Relaxed structures: R-3m Y2C(0001) on F-43m NiMnSb(111)

4 cells of Y2C(0001) on 3 of NiMnSb(111), with [11-20] along [2-1-1]; the film is strained by −0.5% and −0.5% in the plane and +0.5% along its normal. The learned potential PET-MAD placed the film on the substrate, for up to three pairs of terminations. DFT then relaxed up to 6 Å on each side of the interface, with the rest of the substrate held and the rest of the film rigid, and the same atoms of each slab alone.

The interface (8 C, 12 Mn, 12 Ni, 12 Sb and 16 Y atoms), relaxed in r2SCAN+rVV10:
60
Lattice="0 7.185 0 -6.2224 -3.5925 0 0 0 38.4" pbc="T T F"
Sb -2.074 -1.198 7.522
Sb -4.148 2.395 7.522
Sb 0 2.395 7.522
Ni -4.148 -2.395 8.369
Ni -2.074 1.198 8.369
Ni 0 4.79 8.369
Mn -4.148 0 9.216
Mn 0 0 9.216
Mn -2.074 3.593 9.216
Sb -4.148 -2.395 10.91
Sb -2.074 1.198 10.91
Sb 0 4.79 10.91
Ni -4.148 0 11.756
Ni 0 0 11.756
Ni -2.074 3.593 11.756
Mn -2.074 -1.198 12.603
Mn -4.148 2.395 12.603
Mn 0 2.395 12.603
Sb -4.148 0 14.297
Sb 0 0 14.297
Sb -2.074 3.593 14.297
Ni -2.073 5.987 15.135
Ni -4.148 2.395 15.158
Ni 0 2.395 15.159
Mn -4.155 -2.399 16
Mn -6.213 1.192 16
Mn -2.072 1.206 16
Sb -2.074 -1.198 17.638
Sb -4.148 2.396 17.704
Sb 0.001 2.396 17.706
Ni -4.162 -2.398 18.695
Ni -6.211 1.188 18.693
Ni -2.07 1.212 18.694
Mn -4.097 -0.022 19.056
Mn -2.077 3.647 19.055
Mn -0.043 7.154 19.052
Y -2.075 5.986 21.426
Y -5.084 -2.933 21.587
Y -5.293 0.651 21.589
Y -2.072 2.272 21.587
C -3.136 0.586 22.909
C -0.001 2.392 22.892
C -3.093 4.175 22.911
C 0 6.01 22.91
Y -4.137 -1.193 24.233
Y -1.038 0.58 24.232
Y -1.053 4.195 24.233
Y -4.149 2.392 24.253
Y -6.217 -1.199 27.653
Y -3.106 0.597 27.653
Y -6.217 2.393 27.653
Y -3.106 4.19 27.653
C -4.147 -1.198 29.041
C -1.036 0.598 29.041
C -4.147 2.394 29.041
C -1.036 4.19 29.041
Y -5.182 0.596 30.34
Y -2.071 2.393 30.34
Y -5.182 4.189 30.34
Y -2.071 5.985 30.34

The strained slab of R-3m Y2C(0001) alone (8 C and 16 Y atoms), relaxed in r2SCAN+rVV10:
24
Lattice="0 7.185 0 -6.2224 -3.5925 0 0 0 22.4" pbc="T T F"
Y -5.192 0.574 6.901
Y -2.081 2.37 6.901
Y -5.192 4.166 6.901
Y -2.081 5.962 6.901
C -3.115 0.578 8.123
C -0.004 2.374 8.123
C -3.115 4.17 8.123
C -0.004 5.967 8.123
Y -4.153 -1.22 9.579
Y -1.042 0.577 9.579
Y -4.153 2.373 9.579
Y -1.042 4.169 9.579
Y -3.112 0.577 12.891
Y -0.001 2.373 12.891
Y -3.112 4.17 12.891
Y -0.001 5.966 12.891
C -4.153 -1.219 14.279
C -1.042 0.578 14.279
C -4.153 2.374 14.279
C -1.042 4.17 14.279
Y -5.188 0.576 15.579
Y -2.077 2.373 15.579
Y -5.188 4.169 15.579
Y -2.077 5.965 15.579
